Relaxed surfaces of Ti2GeN (P63/mmc)

Miller indices refer to the conventional cell with roughly a = 3.0 Å, c = 12.9 Å. A slab's termination, or an adsorbate's site, needn't be the most stable one. Unless it was free, the lattice is the bulk crystal's, which may come from another functional.

A (10-10) slab (8 Ge, 8 N and 16 Ti atoms), relaxed in RPBE:
32
Lattice="3.0573 0 0 0 13.0414 0 0 0 26.1733" pbc="T T F"
Ge 1.529 3.26 7.396
Ti 0 1.225 8.402
Ti 0 5.296 8.402
N 1.529 -0.001 9.054
N 1.529 6.522 9.054
Ge 0 3.26 10.047
Ti 0 7.599 9.974
Ti 0 11.963 9.974
Ge 1.529 9.781 10.6
Ti 1.529 1.151 10.927
Ti 1.529 5.37 10.927
N 0 6.535 11.772
N 0 13.027 11.772
Ti 1.529 7.697 12.64
Ti 1.529 11.866 12.64
Ge 1.529 3.26 12.698
Ti 0 1.176 13.534
Ti 0 5.345 13.534
Ge 0 9.781 13.476
N 1.529 0.014 14.401
N 1.529 6.507 14.401
Ti 0 7.671 15.247
Ti 0 11.891 15.247
Ge 0 3.26 15.573
Ge 1.529 9.781 16.126
Ti 1.529 1.078 16.2
Ti 1.529 5.442 16.2
N 0 0.001 17.119
N 0 6.52 17.119
Ti 1.529 7.746 17.771
Ti 1.529 11.817 17.771
Ge 0 9.781 18.777

A (10-10) slab with H added as an adsorbate (16 Ge, 1 H, 16 N and 32 Ti atoms), relaxed in RPBE with the first 32 atoms held:
65
Lattice="6.1145 0 0 0 13.0414 0 0 0 26.1733" pbc="T T F"
Ge 1.529 3.26 6.146
Ge 4.586 3.26 6.146
Ti 0 1.225 7.152
Ti 3.057 1.225 7.152
Ti 0 5.296 7.152
Ti 3.057 5.296 7.152
N 1.529 -0.001 7.804
N 4.586 -0.001 7.804
N 1.529 6.522 7.804
N 4.586 6.522 7.804
Ti 0 7.599 8.724
Ti 3.057 7.599 8.724
Ti 0 11.963 8.724
Ti 3.057 11.963 8.724
Ge 0 3.26 8.797
Ge 3.057 3.26 8.797
Ge 1.529 9.781 9.35
Ge 4.586 9.781 9.35
Ti 1.529 1.151 9.677
Ti 4.586 1.151 9.677
Ti 1.529 5.37 9.677
Ti 4.586 5.37 9.677
N 0 6.535 10.522
N 3.057 6.535 10.522
N 0 13.027 10.522
N 3.057 13.027 10.522
Ge 1.529 3.26 11.448
Ge 4.586 3.26 11.448
Ti 1.529 7.697 11.39
Ti 4.586 7.697 11.39
Ti 1.529 11.866 11.39
Ti 4.586 11.866 11.39
Ge 0 9.781 12.238
Ge 3.057 9.781 12.197
Ti 0 1.182 12.285
Ti 3.057 1.187 12.281
Ti 0 5.339 12.285
Ti 3.057 5.334 12.281
N 1.526 0.019 13.15
N 4.588 0.019 13.15
N 1.526 6.502 13.15
N 4.588 6.502 13.15
Ti 0 7.683 13.994
Ti 3.057 7.66 13.971
Ti 0 11.88 13.994
Ti 3.057 11.902 13.971
Ge 0 3.26 14.361
Ge 3.057 3.26 14.355
Ge 1.55 9.781 14.821
Ge 4.565 9.781 14.821
Ti 1.529 1.059 14.963
Ti 4.585 1.059 14.963
Ti 1.529 5.462 14.963
Ti 4.585 5.462 14.963
N 0 6.565 15.858
N 3.057 6.553 15.873
N 0 12.998 15.858
N 3.057 13.009 15.873
Ti 1.525 7.806 16.5
Ti 4.589 7.806 16.5
Ti 1.525 11.756 16.5
Ti 4.589 11.756 16.5
Ge 3.057 9.781 17.501
Ge 0 9.781 17.898
H 0 9.781 19.478

A (10-10) slab with H added as an adsorbate (16 Ge, 1 H, 16 N and 32 Ti atoms), relaxed in RPBE with the first 32 atoms held:
65
Lattice="6.1145 0 0 0 13.0414 0 0 0 26.1733" pbc="T T F"
Ge 1.529 3.26 6.146
Ge 4.586 3.26 6.146
Ti 0 1.225 7.152
Ti 3.057 1.225 7.152
Ti 0 5.296 7.152
Ti 3.057 5.296 7.152
N 1.529 -0.001 7.804
N 4.586 -0.001 7.804
N 1.529 6.522 7.804
N 4.586 6.522 7.804
Ti 0 7.599 8.724
Ti 3.057 7.599 8.724
Ti 0 11.963 8.724
Ti 3.057 11.963 8.724
Ge 0 3.26 8.797
Ge 3.057 3.26 8.797
Ge 1.529 9.781 9.35
Ge 4.586 9.781 9.35
Ti 1.529 1.151 9.677
Ti 4.586 1.151 9.677
Ti 1.529 5.37 9.677
Ti 4.586 5.37 9.677
N 0 6.535 10.522
N 3.057 6.535 10.522
N 0 13.027 10.522
N 3.057 13.027 10.522
Ge 1.529 3.26 11.448
Ge 4.586 3.26 11.448
Ti 1.529 7.697 11.39
Ti 4.586 7.697 11.39
Ti 1.529 11.866 11.39
Ti 4.586 11.866 11.39
Ge 0 9.781 12.234
Ge 3.057 9.782 12.226
Ti 0 1.169 12.277
Ti 3.057 1.167 12.283
Ti 0 5.349 12.277
Ti 3.057 5.349 12.279
N 1.527 6.518 13.151
N 4.587 6.518 13.151
N 1.531 13.035 13.157
N 4.584 13.035 13.157
Ti 0 7.694 14.008
Ti 3.057 7.691 14.004
Ti 0 11.882 14.012
Ti 3.057 11.889 14.025
Ge 0 3.254 14.291
Ge 3.057 3.261 14.286
Ti 1.539 1.082 14.925
Ti 4.576 1.082 14.925
Ti 1.527 5.427 14.925
Ti 4.587 5.427 14.925
Ge 1.543 9.819 14.958
Ge 4.571 9.819 14.958
N 0 0.045 15.758
N 3.057 0.004 15.903
N 0 6.492 15.855
N 3.057 6.486 15.854
Ti 1.539 7.701 16.507
Ti 4.575 7.701 16.507
Ti 1.439 11.912 16.681
Ti 4.675 11.912 16.681
Ge 0 9.699 17.492
Ge 3.057 9.79 17.55
H 0 12.294 17.967

A (10-10) slab with S added as an adsorbate (16 Ge, 16 N, 1 S and 32 Ti atoms), relaxed in RPBE with the first 32 atoms held:
65
Lattice="6.1145 0 0 0 13.0414 0 0 0 26.1733" pbc="T T F"
Ge 1.529 3.26 6.146
Ge 4.586 3.26 6.146
Ti 0 1.225 7.152
Ti 3.057 1.225 7.152
Ti 0 5.296 7.152
Ti 3.057 5.296 7.152
N 1.529 -0.001 7.804
N 4.586 -0.001 7.804
N 1.529 6.522 7.804
N 4.586 6.522 7.804
Ti 0 7.599 8.724
Ti 3.057 7.599 8.724
Ti 0 11.963 8.724
Ti 3.057 11.963 8.724
Ge 0 3.26 8.797
Ge 3.057 3.26 8.797
Ge 1.529 9.781 9.35
Ge 4.586 9.781 9.35
Ti 1.529 1.151 9.677
Ti 4.586 1.151 9.677
Ti 1.529 5.37 9.677
Ti 4.586 5.37 9.677
N 0 6.535 10.522
N 3.057 6.535 10.522
N 0 13.027 10.522
N 3.057 13.027 10.522
Ge 1.529 3.26 11.448
Ge 4.586 3.26 11.448
Ti 1.529 7.697 11.39
Ti 4.586 7.697 11.39
Ti 1.529 11.866 11.39
Ti 4.586 11.866 11.39
Ge 0 9.781 12.223
Ge 3.058 9.781 12.224
Ti 0 1.176 12.28
Ti 3.057 1.176 12.281
Ti 0 5.344 12.275
Ti 3.057 5.346 12.283
N 1.529 0.009 13.151
N 4.586 0.009 13.151
N 1.53 6.514 13.152
N 4.585 6.514 13.152
Ti 0.001 7.676 14.005
Ti 3.058 7.676 14.007
Ti 0 11.881 13.998
Ti 3.058 11.887 13.993
Ge 0.001 3.258 14.311
Ge 3.058 3.256 14.313
Ti 1.525 1.079 14.942
Ti 4.59 1.079 14.942
Ti 1.533 5.437 14.935
Ti 4.583 5.437 14.935
Ge 1.522 9.762 14.888
Ge 4.597 9.762 14.89
N 0.001 6.491 15.798
N 0 -0.001 15.858
N 3.058 0.01 15.861
N 3.058 6.521 15.871
Ti 1.546 11.824 16.511
Ti 4.569 11.825 16.512
Ti 1.516 7.706 16.58
Ti 4.6 7.705 16.58
Ge 3.058 9.819 17.48
Ge 6.112 10.051 17.783
S 0.001 7.923 18.581

A (10-10) slab with S added as an adsorbate (16 Ge, 16 N, 1 S and 32 Ti atoms), relaxed in RPBE with the first 32 atoms held:
65
Lattice="6.1145 0 0 0 13.0414 0 0 0 26.1733" pbc="T T F"
Ge 1.529 3.26 6.146
Ge 4.586 3.26 6.146
Ti 0 1.225 7.152
Ti 3.057 1.225 7.152
Ti 0 5.296 7.152
Ti 3.057 5.296 7.152
N 1.529 -0.001 7.804
N 4.586 -0.001 7.804
N 1.529 6.522 7.804
N 4.586 6.522 7.804
Ti 0 7.599 8.724
Ti 3.057 7.599 8.724
Ti 0 11.963 8.724
Ti 3.057 11.963 8.724
Ge 0 3.26 8.797
Ge 3.057 3.26 8.797
Ge 1.529 9.781 9.35
Ge 4.586 9.781 9.35
Ti 1.529 1.151 9.677
Ti 4.586 1.151 9.677
Ti 1.529 5.37 9.677
Ti 4.586 5.37 9.677
N 0 6.535 10.522
N 3.057 6.535 10.522
N 0 13.027 10.522
N 3.057 13.027 10.522
Ge 1.529 3.26 11.448
Ge 4.586 3.26 11.448
Ti 1.529 7.697 11.39
Ti 4.586 7.697 11.39
Ti 1.529 11.866 11.39
Ti 4.586 11.866 11.39
Ge 0 9.783 12.235
Ge 3.057 9.782 12.205
Ti 0 1.17 12.275
Ti 3.057 1.173 12.276
Ti 0 5.355 12.275
Ti 3.057 5.361 12.289
N 1.522 0.002 13.146
N 4.592 0.002 13.146
N 1.527 6.529 13.161
N 4.587 6.529 13.161
Ti 0 7.691 14.011
Ti 3.057 7.667 14.046
Ti 0 11.851 14.018
Ti 3.057 11.882 13.987
Ge 0 3.264 14.279
Ge 3.057 3.256 14.271
Ti 1.523 1.097 14.915
Ti 4.591 1.097 14.915
Ti 1.537 5.424 14.919
Ti 4.577 5.424 14.919
Ge 1.58 9.733 14.94
Ge 4.535 9.733 14.94
N 0 6.485 15.715
N 3.057 0.039 15.838
N 0 0.033 15.853
N 3.057 6.492 15.887
Ti 1.55 11.865 16.491
Ti 4.564 11.865 16.491
Ti 1.441 7.572 16.778
Ti 4.673 7.572 16.778
Ge 0 9.839 17.35
Ge 3.057 9.77 17.532
S 0 6.986 18.593

A (10-10) slab with S added as an adsorbate (16 Ge, 16 N, 1 S and 32 Ti atoms), relaxed in RPBE with the first 32 atoms held:
65
Lattice="6.1145 0 0 0 13.0414 0 0 0 26.1733" pbc="T T F"
Ge 1.529 3.26 6.146
Ge 4.586 3.26 6.146
Ti 0 1.225 7.152
Ti 3.057 1.225 7.152
Ti 0 5.296 7.152
Ti 3.057 5.296 7.152
N 1.529 -0.001 7.804
N 4.586 -0.001 7.804
N 1.529 6.522 7.804
N 4.586 6.522 7.804
Ti 0 7.599 8.724
Ti 3.057 7.599 8.724
Ti 0 11.963 8.724
Ti 3.057 11.963 8.724
Ge 0 3.26 8.797
Ge 3.057 3.26 8.797
Ge 1.529 9.781 9.35
Ge 4.586 9.781 9.35
Ti 1.529 1.151 9.677
Ti 4.586 1.151 9.677
Ti 1.529 5.37 9.677
Ti 4.586 5.37 9.677
N 0 6.535 10.522
N 3.057 6.535 10.522
N 0 13.027 10.522
N 3.057 13.027 10.522
Ge 1.529 3.26 11.448
Ge 4.586 3.26 11.448
Ti 1.529 7.697 11.39
Ti 4.586 7.697 11.39
Ti 1.529 11.866 11.39
Ti 4.586 11.866 11.39
Ge 0.002 9.781 12.238
Ge 3.056 9.781 12.238
Ti 3.06 1.173 12.279
Ti 6.112 1.173 12.279
Ti 0.002 5.354 12.285
Ti 3.055 5.354 12.285
N 1.529 0.009 13.145
N 4.586 0.005 13.153
N 1.529 6.522 13.16
N 4.586 6.524 13.158
Ti 0.006 7.683 14.014
Ti 3.051 7.683 14.014
Ti 0.001 11.876 13.992
Ti 3.056 11.876 13.992
Ge 3.064 3.259 14.295
Ge 6.107 3.259 14.295
Ti 1.529 1.092 14.924
Ti 4.586 1.079 14.943
Ti 1.529 5.434 14.945
Ti 4.586 5.43 14.925
Ge 4.586 9.752 14.862
Ge 1.529 9.74 15.003
N 3.073 6.522 15.809
N 6.099 6.522 15.809
N 3.065 0.008 15.852
N 6.107 0.008 15.852
Ti 4.586 7.74 16.521
Ti 4.586 11.786 16.492
Ti 1.529 11.875 16.525
Ti 1.529 7.418 16.968
Ge 0.127 9.777 17.498
Ge 2.931 9.777 17.498
S 1.529 6.326 18.81

A (10-10) slab (16 Ge, 16 N and 32 Ti atoms), relaxed in RPBE with the first 32 atoms held:
64
Lattice="6.1145 0 0 0 13.0414 0 0 0 26.1733" pbc="T T F"
Ge 1.529 3.26 6.146
Ge 4.586 3.26 6.146
Ti 0 1.225 7.152
Ti 3.057 1.225 7.152
Ti 0 5.296 7.152
Ti 3.057 5.296 7.152
N 1.529 -0.001 7.804
N 4.586 -0.001 7.804
N 1.529 6.522 7.804
N 4.586 6.522 7.804
Ti 0 7.599 8.724
Ti 3.057 7.599 8.724
Ti 0 11.963 8.724
Ti 3.057 11.963 8.724
Ge 0 3.26 8.797
Ge 3.057 3.26 8.797
Ge 1.529 9.781 9.35
Ge 4.586 9.781 9.35
Ti 1.529 1.151 9.677
Ti 4.586 1.151 9.677
Ti 1.529 5.37 9.677
Ti 4.586 5.37 9.677
N 0 6.535 10.522
N 3.057 6.535 10.522
N 0 13.027 10.522
N 3.057 13.027 10.522
Ge 1.529 3.26 11.448
Ge 4.586 3.26 11.448
Ti 1.529 7.697 11.39
Ti 4.586 7.697 11.39
Ti 1.529 11.866 11.39
Ti 4.586 11.866 11.39
Ge 0 9.781 12.223
Ge 3.057 9.781 12.223
Ti 0 1.179 12.282
Ti 3.057 1.179 12.282
Ti 0 5.341 12.281
Ti 3.057 5.341 12.281
N 1.529 0.015 13.153
N 4.586 0.015 13.153
N 1.529 6.504 13.152
N 4.586 6.504 13.152
Ti 0 7.671 13.996
Ti 3.057 7.67 13.995
Ti 0 11.89 13.995
Ti 3.057 11.89 13.995
Ge 0 3.259 14.333
Ge 3.057 3.259 14.333
Ge 1.529 9.78 14.862
Ge 4.586 9.78 14.863
Ti 1.529 1.076 14.952
Ti 4.586 1.076 14.952
Ti 1.529 5.442 14.951
Ti 4.586 5.442 14.951
N 0 6.522 15.867
N 3.057 6.522 15.866
N 0 13.036 15.868
N 3.057 13.036 15.867
Ti 1.528 7.75 16.518
Ti 4.586 7.749 16.518
Ti 1.528 11.808 16.52
Ti 4.586 11.809 16.52
Ge 3.058 9.779 17.532
Ge 6.113 9.778 17.533

A (10-10) slab (8 Ge, 8 N and 16 Ti atoms), relaxed in r2SCAN:
32
Lattice="3.0248 0 0 0 12.86 0 0 0 26.0514" pbc="T T F"
Ge 1.512 3.215 7.397
Ti 0 1.218 8.385
Ti 0 5.212 8.385
N 1.512 0.005 9.041
N 1.512 6.425 9.041
Ti 0 7.508 9.939
Ti 0 11.782 9.939
Ge 0 3.215 10.02
Ge 1.512 9.645 10.56
Ti 1.512 1.139 10.887
Ti 1.512 5.291 10.887
N 0 6.45 11.722
N 0 12.84 11.722
Ge 1.512 3.215 12.626
Ti 1.512 7.603 12.585
Ti 1.512 11.687 12.585
Ge 0 9.645 13.425
Ti 0 1.173 13.467
Ti 0 5.257 13.467
N 1.512 0.02 14.33
N 1.512 6.41 14.33
Ti 0 7.569 15.165
Ti 0 11.721 15.165
Ge 0 3.215 15.492
Ge 1.512 9.645 16.032
Ti 1.512 1.078 16.113
Ti 1.512 5.352 16.113
N 0 6.435 17.011
N 0 12.855 17.011
Ti 1.512 7.648 17.666
Ti 1.512 11.642 17.666
Ge 0 9.645 18.654

A (10-10) slab with Ge2 beyond the crystal's formula (10 Ge, 8 N and 16 Ti atoms), relaxed in r2SCAN:
34
Lattice="3.0248 0 0 0 12.86 0 0 0 26.0514" pbc="T T F"
Ge 1.512 3.215 7.27
Ti 0 1.294 8.33
Ti 0 5.136 8.33
Ge 0 9.645 8.384
N 1.512 0.119 9.03
N 1.512 6.311 9.03
Ti 0 7.441 9.84
Ti 0 11.849 9.84
Ge 0 3.215 10.016
Ge 1.512 9.645 10.599
Ti 1.512 1.182 10.91
Ti 1.512 5.248 10.91
N 0 0.02 11.717
N 0 6.41 11.717
Ti 1.512 7.587 12.518
Ti 1.512 11.703 12.518
Ge 1.512 3.215 12.67
Ge 0 9.645 13.382
Ti 0 1.157 13.534
Ti 0 5.273 13.534
N 1.512 6.45 14.334
N 1.512 12.84 14.334
Ti 0 7.612 15.142
Ti 0 11.678 15.142
Ge 0 3.215 15.452
Ge 1.512 9.645 16.036
Ti 1.512 1.011 16.211
Ti 1.512 5.419 16.211
N 0 6.549 17.021
N 0 12.741 17.021
Ge 1.512 3.215 17.668
Ti 1.512 7.724 17.722
Ti 1.512 11.566 17.722
Ge 0 9.645 18.782

A (10-10) slab with Ge10 beyond the crystal's formula (26 Ge, 16 N and 32 Ti atoms), relaxed in r2SCAN:
74
Lattice="6.0496 0 0 0 12.86 0 0 0 31.2906" pbc="T T F"
Ge 0.162 5.15 8.477
Ge 2.866 5.152 8.486
Ge 1.511 8.259 9.65
Ge 0.066 3.047 9.688
Ge 2.959 3.047 9.695
Ti 4.536 5.304 10.86
Ti 1.512 5.47 10.862
Ge 3.243 9.617 10.89
Ge 5.825 9.615 10.888
Ti 1.512 1.189 10.964
Ti 4.537 1.257 11.014
N 3.028 0.049 11.636
N 6.046 0.047 11.635
N 3.077 6.416 11.743
N 5.995 6.416 11.745
Ge 1.509 3.291 12.4
Ti 1.512 7.651 12.432
Ti 1.513 11.719 12.43
Ti 4.536 11.722 12.425
Ti 4.533 7.587 12.542
Ge 4.537 3.283 12.551
Ti 0 1.141 13.482
Ti 3.024 1.145 13.484
Ti 0.006 5.317 13.481
Ti 3.015 5.314 13.483
Ge 0.027 9.66 13.453
Ge 2.996 9.66 13.457
N 1.513 6.475 14.318
N 4.535 6.46 14.33
N 1.514 12.833 14.3
N 4.535 12.84 14.306
Ge 0 3.211 15.13
Ge 3.027 3.21 15.134
Ti 0.009 7.585 15.209
Ti 3.015 7.599 15.202
Ti 0.002 11.716 15.169
Ti 3.023 11.716 15.177
Ti 1.514 1.144 16.114
Ti 4.536 1.144 16.122
Ti 1.523 5.261 16.089
Ti 4.528 5.275 16.081
Ge 4.537 9.649 16.161
Ge 1.51 9.65 16.157
N 0.002 0.02 16.985
N 3.023 0.027 16.991
N 0.002 6.4 16.96
N 3.024 6.385 16.973
Ge 1.541 3.2 17.833
Ge 4.511 3.2 17.838
Ti 1.522 7.546 17.808
Ti 4.531 7.543 17.81
Ti 1.513 11.715 17.806
Ti 4.537 11.719 17.808
Ti 0.004 5.273 18.749
Ge 0 9.577 18.74
Ti 0.001 1.138 18.866
Ti 3.024 1.141 18.86
Ti 3.025 5.209 18.859
Ge 3.029 9.569 18.89
N 1.46 6.444 19.548
N 4.592 6.444 19.545
N 1.509 12.811 19.655
N 4.541 12.813 19.655
Ti 0 11.603 20.277
Ti 3.026 11.671 20.327
Ge 1.294 3.243 20.4
Ge 4.761 3.245 20.402
Ti 3.025 7.39 20.428
Ti 0.001 7.556 20.43
Ge 3.026 4.601 21.641
Ge 1.578 9.813 21.596
Ge 4.471 9.813 21.603
Ge 1.671 7.708 22.804
Ge 4.375 7.71 22.814

A (10-10) slab with N2 beyond the crystal's formula (18 Ge, 20 N and 36 Ti atoms), relaxed in r2SCAN:
74
Lattice="3.0248 0 0 0 25.72 0 0 0 28.671" pbc="T T F"
Ge 1.512 3.246 7.433
Ti 0 1.255 8.416
Ti 0 5.231 8.432
N 1.512 0.04 9.063
N 1.512 6.435 9.088
N 1.512 12.643 9.291
N 1.512 19.477 9.255
Ti 0 11.676 9.924
Ti 0 20.445 9.893
Ti 0 24.677 9.947
Ti 0 7.511 9.981
Ge 0 16.049 9.997
Ge 0 3.241 10.071
Ge 1.512 22.568 10.635
Ge 1.512 9.586 10.688
Ti 1.512 13.908 10.712
Ti 1.512 18.205 10.671
Ti 1.512 1.167 10.925
Ti 1.512 5.311 10.953
N 0 19.311 11.617
N 0 12.799 11.665
N 0 25.692 11.73
N 0 6.499 11.775
Ge 1.512 16.051 12.471
Ti 1.512 11.648 12.604
Ti 1.512 20.468 12.552
Ti 1.512 24.537 12.603
Ge 1.512 3.241 12.661
Ti 1.512 7.649 12.655
Ti 0 13.964 13.421
Ti 0 18.135 13.363
Ge 0 22.494 13.444
Ti 0 1.139 13.463
Ti 0 5.343 13.518
Ge 0 9.655 13.551
N 1.512 0 14.335
N 1.512 12.86 14.335
N 1.512 19.244 14.262
N 1.512 6.476 14.409
Ge 0 16.064 15.12
Ge 0 3.226 15.227
Ti 0 20.377 15.153
Ti 0 24.581 15.208
Ti 0 7.585 15.308
Ti 0 11.756 15.25
Ti 1.512 18.071 16.016
Ge 1.512 22.479 16.01
Ti 1.512 1.183 16.068
Ti 1.512 5.252 16.119
Ti 1.512 14.072 16.067
Ge 1.512 9.669 16.2
N 0 0.028 16.941
N 0 19.221 16.896
N 0 12.921 17.006
N 0 6.409 17.054
Ti 1.512 20.409 17.718
Ti 1.512 24.553 17.746
Ge 1.512 3.151 18.036
Ti 1.512 7.515 18
Ti 1.512 11.812 17.959
Ge 1.512 16.134 17.983
Ge 0 22.479 18.6
Ti 0 1.043 18.724
Ge 0 9.671 18.674
Ti 0 14.044 18.747
Ti 0 18.209 18.69
Ti 0 5.275 18.778
N 1.512 6.243 19.416
N 1.512 13.077 19.38
N 1.512 19.285 19.583
N 1.512 25.68 19.608
Ti 0 20.489 20.239
Ti 0 24.465 20.255
Ge 1.512 22.474 21.238

A (10-10) slab with N2 beyond the crystal's formula (18 Ge, 20 N and 36 Ti atoms), relaxed in r2SCAN:
74
Lattice="3.0248 0 0 0 25.72 0 0 0 27.7978" pbc="T T F"
N 0 19.451 7.546
N 0 25.559 7.557
Ge 1.512 16.016 8.249
Ti 1.512 20.408 8.185
Ti 1.512 24.602 8.193
Ge 1.512 3.269 8.27
Ti 0 1.117 8.987
Ti 0 18.169 8.964
Ge 0 22.499 9.004
Ti 0 5.254 9.276
Ti 0 14.032 9.261
N 1.512 6.455 9.923
N 1.512 12.832 9.914
N 1.512 19.288 9.913
N 1.512 25.709 9.925
Ge 0 3.188 10.825
Ti 0 7.535 10.821
Ti 0 11.769 10.825
Ge 0 16.1 10.795
Ti 0 20.433 10.849
Ti 0 24.556 10.848
Ge 1.512 9.651 11.457
Ti 1.512 1.128 11.707
Ti 1.512 18.147 11.69
Ge 1.512 22.491 11.71
Ti 1.512 5.296 11.773
Ti 1.512 13.998 11.751
N 0 0.001 12.59
N 0 6.49 12.594
N 0 12.838 12.596
N 0 19.247 12.587
Ge 1.512 16.065 13.45
Ge 1.512 3.225 13.465
Ti 1.512 7.646 13.463
Ti 1.512 11.686 13.467
Ti 1.512 20.396 13.464
Ti 1.512 24.573 13.463
Ti 0 1.147 14.335
Ti 0 5.324 14.334
Ge 0 9.655 14.348
Ti 0 14.034 14.331
Ti 0 18.074 14.335
Ge 0 22.495 14.333
N 1.512 -0.001 15.208
N 1.512 6.473 15.211
N 1.512 12.882 15.201
N 1.512 19.23 15.204
Ti 0 11.722 16.047
Ti 0 20.424 16.025
Ge 0 3.229 16.088
Ti 0 7.573 16.108
Ti 0 24.592 16.091
Ge 0 16.069 16.341
Ti 1.512 1.164 16.95
Ti 1.512 5.287 16.948
Ge 1.512 9.62 17.003
Ti 1.512 13.951 16.972
Ti 1.512 18.185 16.977
Ge 1.512 22.532 16.973
N 0 0.01 17.872
N 0 6.432 17.885
N 0 12.888 17.883
N 0 19.265 17.875
Ti 1.512 11.688 18.537
Ti 1.512 20.466 18.522
Ge 1.512 3.221 18.793
Ti 1.512 7.551 18.833
Ti 1.512 24.603 18.811
Ge 0 9.704 19.548
Ge 0 22.451 19.528
Ti 0 1.118 19.604
Ti 0 5.312 19.613
N 1.512 0.161 20.241
N 1.512 6.269 20.252
